Relaxed structures from a DFT study of N on Ge's site next to Si on Ge's site in Ge (Fd-3m); at the measured lattice

They can include metastable forms, forms that only their symmetry keeps from distorting, and reference structures, such as a clean host or a free molecule. Many lattices were held, and may come from another functional. Learned potentials proposed many of the starting structures, and made any amorphous part.

A supercell with the defect (214 Ge, 1 N and 1 Si atoms, charge -1), relaxed in r2SCAN:
216
Lattice="-16.9712 0.0001 0 -0.0001 16.9732 0 0 0 -16.9735" pbc="T T T"
Ge -1.772 9.333 -16.366
Si -16.393 11.606 -16.391
Ge -16.272 0.685 -16.274
Ge -10.628 0.673 -16.274
Ge -4.939 0.69 -16.272
Ge -13.428 3.515 -16.262
Ge -7.748 3.55 -16.274
Ge -2.113 3.532 -16.266
Ge -10.589 6.358 -16.261
Ge -4.856 6.458 -16.287
Ge -7.76 9.203 -16.276
Ge -10.607 12.014 -16.266
Ge -4.902 12.056 -16.319
Ge -13.535 14.745 -16.283
Ge -7.767 14.845 -16.274
Ge -2.138 14.783 -16.315
Ge -16.234 6.335 -16.231
Ge -13.408 9.172 -16.224
Ge -3.407 10.646 -14.965
Ge -0.69 13.254 -15.021
Ge -12.017 2.1 -14.851
Ge -6.348 2.117 -14.862
Ge -0.702 2.108 -14.857
Ge -9.171 4.946 -14.852
Ge -3.519 4.969 -14.864
Ge -6.335 7.794 -14.867
Ge -14.854 10.595 -14.858
Ge -9.179 10.606 -14.858
Ge -12.037 13.423 -14.86
Ge -6.339 13.425 -14.873
Ge -14.863 16.231 -14.864
Ge -3.512 16.229 -14.878
Ge -9.189 16.254 -14.862
Ge -14.827 4.918 -14.831
Ge -11.989 7.763 -14.83
Ge -0.656 7.774 -14.837
Ge -7.777 0.705 -13.451
Ge -2.121 0.684 -13.452
Ge -4.939 3.543 -13.453
Ge -4.864 9.212 -13.521
Ge -7.763 12.023 -13.451
Ge -16.287 14.742 -13.538
Ge -10.616 14.842 -13.453
Ge -13.443 0.68 -13.444
Ge -16.26 3.515 -13.43
Ge -10.598 3.525 -13.44
Ge -13.422 6.352 -13.423
Ge -7.755 6.37 -13.444
Ge -2.104 6.372 -13.443
Ge -16.224 9.171 -13.41
Ge -10.586 9.189 -13.428
Ge -13.442 12.006 -13.44
Ge -2.1 12.026 -13.441
Ge -4.943 14.845 -13.449
Ge -6.313 10.607 -12.07
Ge -0.702 16.206 -12.08
Ge -14.849 2.099 -12.02
Ge -9.185 2.115 -12.025
Ge -3.525 2.121 -12.041
Ge -12.01 4.94 -12.014
Ge -6.348 4.952 -12.028
Ge -0.691 4.954 -12.028
Ge -14.826 7.763 -11.993
Ge -9.17 7.778 -12.02
Ge -3.52 7.79 -12.039
Ge -12.023 10.595 -12.029
Ge -0.693 10.597 -12.029
Ge -14.858 13.424 -12.04
Ge -9.195 13.428 -12.039
Ge -3.523 13.437 -12.034
Ge -12.023 16.251 -12.026
Ge -6.36 16.264 -12.04
Ge -16.275 0.671 -10.629
Ge -10.612 0.701 -10.612
Ge -4.951 0.714 -10.625
Ge -13.438 3.524 -10.6
Ge -7.774 3.539 -10.613
Ge -2.116 3.542 -10.62
Ge -16.259 6.357 -10.591
Ge -10.597 6.365 -10.6
Ge -4.94 6.377 -10.617
Ge -13.425 9.189 -10.588
Ge -7.75 9.201 -10.623
Ge -2.113 9.193 -10.606
Ge -16.264 12.013 -10.606
Ge -10.62 12.02 -10.619
Ge -4.938 12.021 -10.619
Ge -13.453 14.843 -10.617
Ge -2.118 14.845 -10.613
Ge -7.786 14.851 -10.625
Ge -12.023 2.114 -9.187
Ge -6.361 2.126 -9.2
Ge -0.704 2.128 -9.207
Ge -14.848 4.944 -9.175
Ge -9.185 4.951 -9.189
Ge -3.525 4.963 -9.198
Ge -12.015 7.777 -9.174
Ge -6.349 7.788 -9.193
Ge -0.702 7.782 -9.184
Ge -14.851 10.605 -9.184
Ge -9.202 10.608 -9.209
Ge -3.527 10.611 -9.193
Ge -12.038 13.429 -9.198
Ge -6.37 13.437 -9.213
Ge -0.708 13.43 -9.191
Ge -14.86 16.253 -9.192
Ge -9.197 16.262 -9.199
Ge -3.535 16.275 -9.21
Ge -13.452 0.704 -7.776
Ge -7.785 0.712 -7.786
Ge -2.124 0.72 -7.791
Ge -10.612 3.538 -7.775
Ge -4.951 3.55 -7.787
Ge -13.441 6.368 -7.757
Ge -7.777 6.377 -7.778
Ge -2.122 6.374 -7.763
Ge -16.272 9.2 -7.763
Ge -10.62 9.2 -7.752
Ge -4.943 9.201 -7.769
Ge -13.449 12.022 -7.762
Ge -7.798 12.026 -7.795
Ge -2.125 12.023 -7.766
Ge -16.273 14.844 -7.767
Ge -10.626 14.851 -7.786
Ge -4.958 14.859 -7.801
Ge -16.274 3.548 -7.749
Ge -9.198 2.125 -6.362
Ge -3.535 2.139 -6.372
Ge -12.024 4.951 -6.35
Ge -6.361 4.965 -6.364
Ge -9.189 7.788 -6.352
Ge -6.379 10.622 -6.384
Ge -9.212 13.438 -6.373
Ge -3.553 13.454 -6.381
Ge -12.038 16.264 -6.362
Ge -6.371 16.274 -6.373
Ge -0.722 16.275 -6.374
Ge -14.86 2.116 -6.349
Ge -0.703 4.999 -6.313
Ge -14.861 7.791 -6.341
Ge -3.522 7.798 -6.344
Ge -12.063 10.605 -6.319
Ge -0.71 10.613 -6.342
Ge -14.87 13.423 -6.34
Ge -10.627 0.714 -4.95
Ge -4.958 0.726 -4.957
Ge -7.787 3.551 -4.951
Ge -4.985 12.046 -4.979
Ge -7.805 14.862 -4.96
Ge -2.142 14.866 -4.966
Ge -16.272 0.688 -4.937
Ge -13.454 3.544 -4.94
Ge -2.118 3.541 -4.94
Ge -10.617 6.378 -4.94
Ge -4.945 6.375 -4.945
Ge -16.284 6.457 -4.857
Ge -13.517 9.208 -4.868
Ge -7.767 9.202 -4.944
Ge -2.156 9.246 -4.908
Ge -10.618 12.02 -4.938
Ge -16.318 12.052 -4.902
Ge -13.448 14.845 -4.942
Ge -6.384 13.457 -3.556
Ge -3.552 16.279 -3.552
Ge -12.04 2.122 -3.527
Ge -6.371 2.14 -3.536
Ge -0.709 2.115 -3.528
Ge -14.862 4.969 -3.521
Ge -9.195 4.964 -3.526
Ge -3.529 4.961 -3.532
Ge -12.035 7.79 -3.521
Ge -6.34 7.799 -3.524
Ge -9.188 10.611 -3.531
Ge -3.527 10.74 -3.538
Ge -12.032 13.435 -3.525
Ge -0.84 13.411 -3.512
Ge -14.875 16.227 -3.512
Ge -9.211 16.276 -3.536
Ge -0.732 7.92 -3.398
Ge -14.959 10.638 -3.414
Ge -4.904 9.248 -2.159
Ge -13.452 0.684 -2.12
Ge -7.793 0.719 -2.124
Ge -2.123 0.689 -2.12
Ge -16.265 3.531 -2.111
Ge -10.621 3.543 -2.118
Ge -4.94 3.542 -2.118
Ge -13.444 6.371 -2.104
Ge -7.763 6.377 -2.122
Ge -2.11 6.368 -2.113
Ge -10.605 9.194 -2.112
Ge -13.444 12.025 -2.101
Ge -7.767 12.025 -2.123
Ge -16.314 14.779 -2.136
Ge -10.615 14.845 -2.116
Ge -4.972 14.866 -2.143
Ge -1.994 11.856 -1.983
Ge -16.359 9.329 -1.769
Ge -3.511 13.418 -0.841
Ge -14.852 2.107 -0.703
Ge -9.203 2.131 -0.705
Ge -3.526 2.117 -0.71
Ge -12.024 4.956 -0.693
Ge -6.309 5.001 -0.706
Ge -0.693 4.955 -0.695
Ge -14.835 7.774 -0.652
Ge -9.179 7.784 -0.705
Ge -3.392 7.92 -0.738
Ge -12.026 10.596 -0.696
Ge -6.335 10.615 -0.714
Ge -15.014 13.257 -0.684
Ge -9.189 13.432 -0.709
Ge -12.076 16.208 -0.701
Ge -0.709 16.234 -0.712
Ge -6.372 16.278 -0.723
N -0.177 10.196 -0.183
